Relaxed point defects in KSnClF2 (P21/m)

Each is one defect in a periodic cell, named by the atoms that it adds and removes. Nearby atoms may have rearranged, and its site needn't be the most stable one. Unless it was free, the lattice is the bulk crystal's, which may come from another functional.

One F vacancy (Cl10F19K10Sn10, charge +1), loosely relaxed in r2SCAN+rVV10:
49
Lattice="3.5068 -5.8323 7.1339 7.4302 0 -7.0091 5.4685 11.6646 0.0624" pbc="T T T"
F 10.909 8.81 -4.888
F 5.441 -0.075 -4.704
F 10.706 3.02 -4.717
F 10.996 5.757 -4.734
K 7.596 1.574 -4.514
K 10.012 9.932 -2.654
K 4.992 4.359 -2.55
K 10.84 4.451 -2.437
F 7.405 2.749 -2.159
F 7.415 5.826 -2.211
F 13.051 6.031 -2.169
F 7.625 8.595 -2.169
F 12.865 8.828 -2.16
F 12.988 2.916 -2.032
Cl 5.031 1.047 -1.199
Cl 10.461 -4.339 -1.095
Cl 10.261 1.488 -1.08
Cl 4.816 7.38 -1.053
Sn 2.176 1.377 -0.768
Cl 10.347 7.227 -0.831
Sn 7.435 7.178 -0.706
Sn 13.021 7.426 -0.701
Sn 12.924 1.524 -0.552
Sn 7.375 1.773 -0.405
Cl 6.147 3.936 0.737
Sn 8.717 -1.39 0.849
Sn 3.291 4.401 0.795
Sn 3.486 -1.545 0.911
Sn 9.124 4.468 0.869
Sn 14.458 4.498 0.899
Cl 11.531 -1.389 1.16
Cl 6.165 10.293 1.169
Cl 11.641 4.357 1.531
Cl 6.128 -1.432 1.624
F 8.885 -2.806 2.293
F 8.792 -0.013 2.333
F 8.877 3.017 2.275
F 3.376 -2.909 2.408
F 3.365 -0.12 2.357
F 8.88 5.791 2.367
K 5.69 -4.382 2.625
K 5.713 7.409 2.57
K 10.988 1.391 2.651
K 5.45 1.482 2.759
K 8.856 4.372 4.626
K 3.596 -1.497 4.656
F 5.877 -3.028 4.919
F 11.174 5.814 4.943
F 5.659 0.108 4.999

One F vacancy (Cl10F19K10Sn10, charge -1), loosely relaxed in r2SCAN+rVV10:
49
Lattice="3.5068 -5.8323 7.1339 7.4302 0 -7.0091 5.4685 11.6646 0.0624" pbc="T T T"
K 7.463 1.614 -4.731
F 10.585 3.038 -4.651
F 10.625 5.815 -4.662
F 10.584 8.875 -4.74
F 10.539 11.616 -4.657
K 12.907 7.421 -4.456
K 5.293 4.329 -2.527
K 11.012 4.462 -2.377
K 10.134 10.132 -2.443
F 2.396 0.007 -2.252
F 7.543 2.371 -2.29
F 7.595 5.882 -2.172
F 13.151 6.047 -2.217
F 7.777 8.594 -2.218
F 13.025 8.787 -2.169
Cl 10.451 1.479 -1.39
Cl 10.458 -4.399 -1.18
Cl 10.441 7.329 -0.982
Cl 4.939 7.243 -0.887
Sn 2.377 1.416 -0.758
Cl 5.004 1.417 -0.764
Sn 13.171 1.465 -0.661
Sn 13.277 7.404 -0.681
Sn 7.815 7.211 -0.613
Sn 7.992 1.664 -0.399
Sn 8.518 -1.41 0.702
Sn 3.17 -1.517 0.908
Cl 11.502 -1.362 0.94
Sn 3.277 4.419 0.864
Sn 8.518 4.413 0.867
Sn 14.092 4.463 0.915
Cl 11.438 4.291 0.978
Cl 5.983 10.295 1.334
Cl 5.983 -1.516 1.442
Cl 5.969 4.409 1.664
F 8.797 -0.071 2.248
F 8.788 -2.749 2.316
F 3.265 -2.894 2.4
F 3.254 -0.14 2.421
F 8.873 3.041 2.401
F 8.865 5.677 2.52
K 5.438 1.444 2.587
K 11.054 1.42 2.629
K 11.061 7.165 2.593
K 3.669 -1.539 4.657
K 8.909 4.274 4.716
F 5.917 -3.078 4.832
F 5.806 0.072 4.855
F 5.812 2.851 4.853

One Cl vacancy (Cl9F20K10Sn10, charge +1), relaxed in r2SCAN+rVV10:
49
Lattice="3.5068 -5.8323 7.1339 7.4302 0 -7.0091 5.4685 11.6646 0.0624" pbc="T T T"
F 5.431 -0.046 -4.776
F 10.789 5.767 -4.821
F 10.758 2.967 -4.653
F 10.817 8.829 -4.74
K 7.719 1.436 -4.525
K 10.544 -1.625 -2.514
K 5.445 -1.436 -2.509
K 5.486 4.363 -2.479
K 10.511 4.514 -2.463
F 7.801 0.059 -2.2
F 7.84 2.842 -2.204
F 12.912 5.902 -2.167
F 13.117 8.658 -2.161
F 7.658 5.886 -2.143
F 7.475 8.652 -2.085
F 12.59 2.831 -1.984
Cl 5.099 1.481 -1.152
Cl 10.357 -4.43 -0.946
Sn 2.083 1.48 -0.854
Cl 10.243 7.43 -0.95
Sn 7.61 1.452 -0.736
Sn 13.022 7.265 -0.681
Sn 7.578 7.251 -0.634
Sn 12.929 1.467 -0.532
Sn 3.443 -1.363 0.768
Sn 3.389 4.275 0.805
Sn 8.907 -1.486 0.919
Sn 14.351 4.414 0.935
Sn 8.872 4.387 0.955
Cl 6.141 10.144 1.137
Cl 6.171 -1.322 1.239
Cl 11.617 -1.477 1.314
Cl 6.12 4.256 1.26
Cl 11.589 4.409 1.274
F 3.44 -2.852 2.146
F 3.327 -0.062 2.324
F 8.895 -2.877 2.392
F 8.974 -0.081 2.38
F 8.923 2.987 2.415
F 8.854 5.788 2.414
K 5.683 -4.334 2.516
K 5.587 7.244 2.536
K 5.531 1.45 2.764
K 11.187 1.499 2.75
K 8.878 4.391 4.695
F 5.553 -2.973 4.806
F 11.13 5.923 4.875
F 5.126 0.088 5.048
Cl 8.038 1.405 5.956

One K vacancy (Cl10F20K9Sn10, charge -1), relaxed in r2SCAN+rVV10:
49
Lattice="3.5068 -5.8323 7.1339 7.4302 0 -7.0091 5.4685 11.6646 0.0624" pbc="T T T"
Cl 8.106 4.226 -5.644
F 10.749 5.786 -4.697
F 10.806 8.903 -4.707
F 10.441 11.634 -4.623
K 12.945 7.324 -4.438
K 10.639 -1.404 -2.478
K 5.494 4.278 -2.463
K 5.386 -1.345 -2.449
K 10.564 4.277 -2.449
F 7.541 8.683 -2.271
F 7.615 5.911 -2.22
F 12.896 5.87 -2.19
F 12.987 8.664 -2.165
F 12.948 2.853 -2.107
F 7.629 0.003 -2.005
F 7.706 2.919 -1.974
Cl 10.234 -4.393 -1.261
Cl 10.272 7.321 -1.143
Cl 4.805 1.523 -0.987
Cl 10.334 1.374 -0.818
Sn 7.538 7.325 -0.761
Sn 13.035 1.44 -0.655
Sn 1.923 1.469 -0.652
Sn 12.964 7.25 -0.708
Sn 7.565 1.442 -0.607
Sn 3.412 -1.488 0.791
Sn 3.359 4.391 0.829
Sn 8.904 -1.655 0.945
Sn 8.873 4.465 0.888
Cl 6.132 -1.454 0.973
Sn 14.317 4.521 0.997
Cl 11.578 4.234 1.091
Cl 6.13 4.511 1.239
Cl 6.114 10.201 1.273
F 3.55 -0.092 2.244
F 3.512 -2.858 2.282
F 8.873 -0.169 2.344
F 3.564 3.006 2.282
F 8.834 3.022 2.334
F 9.063 5.792 2.406
F 8.503 -2.905 2.48
K 11.05 1.412 2.595
K 5.719 1.464 2.582
K 5.969 -4.328 2.729
K 8.849 4.39 4.651
F 5.501 0.079 4.854
F 5.492 -2.954 5.01
F 11.054 5.914 5.051
Cl 8.351 1.434 5.805

One interstitial Cl atom (Cl11F20K10Sn10, charge +1), loosely relaxed in r2SCAN+rVV10:
51
Lattice="3.5068 -5.8323 7.1339 7.4302 0 -7.0091 5.4685 11.6646 0.0624" pbc="T T T"
Cl 8.003 4.393 -5.309
F 10.882 3.073 -4.66
F 10.932 5.863 -4.747
F 10.878 8.819 -4.734
F 10.663 11.565 -4.663
K 7.459 1.298 -4.452
K 5.315 4.347 -2.386
K 10.912 4.537 -2.439
K 10.617 10.109 -2.405
F 7.535 2.772 -2.241
F 13.177 5.945 -2.175
F 7.459 -0.021 -2.14
F 7.709 5.886 -2.123
F 7.765 8.721 -2.104
F 12.969 8.694 -2.104
Cl 10.398 1.431 -1.558
Cl 5.019 7.345 -1.406
Cl 10.373 -4.201 -1.127
Cl 4.908 1.421 -0.922
Sn 2.096 1.492 -0.757
Sn 13.423 1.687 -0.823
Cl 10.399 7.242 -0.824
Sn 7.526 1.421 -0.731
Sn 7.704 7.292 -0.652
Sn 13.152 7.294 -0.663
Cl 10.957 -0.007 0.13
Sn 3.258 -1.45 0.766
Sn 3.426 4.429 0.846
Sn 8.855 4.349 0.871
Cl 6.05 4.437 0.999
Sn 14.209 4.385 0.957
Cl 6.032 10.267 1.008
Sn 8.477 -1.678 1.056
Cl 11.522 4.207 1.35
Cl 5.949 -1.495 1.521
F 3.199 -2.876 2.22
F 3.258 -0.039 2.23
F 8.848 5.768 2.318
F 8.659 -0.18 2.426
F 8.682 3.012 2.391
K 5.648 1.513 2.491
F 8.614 -2.995 2.595
K 5.802 7.4 2.579
K 11.199 7.182 2.656
K 10.82 1.517 2.861
K 3.649 -1.498 4.383
F 5.849 3.009 4.651
K 8.739 4.492 4.656
F 5.83 0.194 4.809
F 5.775 -3 4.861
F 11.083 5.903 4.995

One interstitial K atom (Cl10F20K11Sn10, charge +1), loosely relaxed in r2SCAN+rVV10:
51
Lattice="3.5068 -5.8323 7.1339 7.4302 0 -7.0091 5.4685 11.6646 0.0624" pbc="T T T"
F 10.704 11.569 -4.751
F 10.756 5.682 -4.66
F 10.661 8.806 -4.713
F 10.711 2.993 -4.603
K 7.541 1.231 -4.534
K 13.049 7.423 -4.381
K 8.743 4.365 -3.312
K 11.668 4.363 -2.439
K 10.634 10.214 -2.414
F 7.453 0.011 -2.203
F 7.192 2.752 -2.211
F 7.225 6.035 -2.244
F 7.383 8.774 -2.168
F 13.453 6.071 -2.086
F 12.948 8.8 -2.116
Cl 10.297 1.663 -1.56
Cl 10.251 7.066 -1.534
Cl 10.276 -4.163 -0.77
Cl 4.861 1.307 -0.733
Sn 7.578 1.396 -0.737
Sn 2.067 1.464 -0.695
Sn 7.563 7.358 -0.733
Sn 13.047 1.41 -0.646
Cl 4.825 7.062 -0.563
Sn 12.99 7.435 -0.631
Sn 8.937 -1.368 0.844
Cl 11.658 -1.229 0.805
Sn 8.741 4.406 0.837
Sn 3.453 -1.56 0.861
Sn 3.682 4.305 0.873
Sn 14.288 4.328 0.915
Cl 11.467 4.449 0.95
Cl 6.098 10.144 1.074
Cl 6.165 -1.552 1.489
Cl 6.119 4.338 1.846
F 9.143 -2.758 2.306
F 3.316 -0.13 2.289
F 8.924 3.032 2.305
F 8.89 5.795 2.296
F 3.359 -2.91 2.371
F 9.023 -0.029 2.36
K 5.548 1.322 2.605
K 11.143 1.709 2.622
K 11.102 7.184 2.707
K 8.193 -1.483 4.504
K 3.43 -1.468 4.596
K 8.586 4.436 4.625
F 6.115 2.697 4.843
F 5.756 -3.011 4.921
F 5.753 -0.029 4.926
F 10.968 5.904 5.029

Sn in place of one K atom (Cl10F20K9Sn11, charge +1), relaxed in r2SCAN+rVV10:
50
Lattice="3.5068 -5.8323 7.1339 7.4302 0 -7.0091 5.4685 11.6646 0.0624" pbc="T T T"
F 5.556 0.11 -4.727
F 11.016 5.765 -4.693
F 10.953 8.908 -4.735
Sn 7.307 1.483 -4.451
F 7.335 0.195 -2.571
F 7.291 2.768 -2.533
K 4.92 4.509 -2.488
K 10.501 10.083 -2.453
K 10.906 4.351 -2.432
F 7.267 5.896 -2.107
F 13.075 5.934 -2.093
F 7.54 8.672 -2.136
F 13.031 2.82 -2.038
F 12.875 8.731 -2.022
Cl 4.782 1.39 -1.276
Cl 10.222 1.378 -1.231
Cl 10.246 7.159 -1.063
Cl 10.28 -4.269 -0.919
Sn 7.372 1.471 -0.885
Cl 4.754 7.522 -0.798
Sn 2.011 1.466 -0.667
Sn 12.93 1.394 -0.595
Sn 7.47 7.286 -0.643
Sn 12.897 7.292 -0.591
Sn 3.487 -1.461 0.831
Sn 8.967 -1.462 0.834
Sn 9 4.284 0.823
Sn 3.48 4.373 0.848
Cl 6.208 4.242 0.886
Sn 14.458 4.443 0.917
Cl 6.221 -1.579 1.22
Cl 6.19 10.309 1.324
Cl 11.62 -1.412 1.416
Cl 11.697 4.349 1.472
F 3.397 -2.864 2.301
F 3.621 -0.08 2.297
F 8.825 -0.109 2.33
F 8.857 2.913 2.32
F 3.585 2.992 2.315
F 8.84 5.693 2.275
F 9.056 -2.951 2.37
K 5.808 1.473 2.634
K 11.075 1.416 2.748
K 10.996 7.235 2.75
K 5.746 7.359 2.657
K 3.474 -1.46 4.547
K 8.773 4.377 4.6
F 5.778 0.038 4.914
F 5.594 -2.993 4.958
F 10.93 5.889 5.063
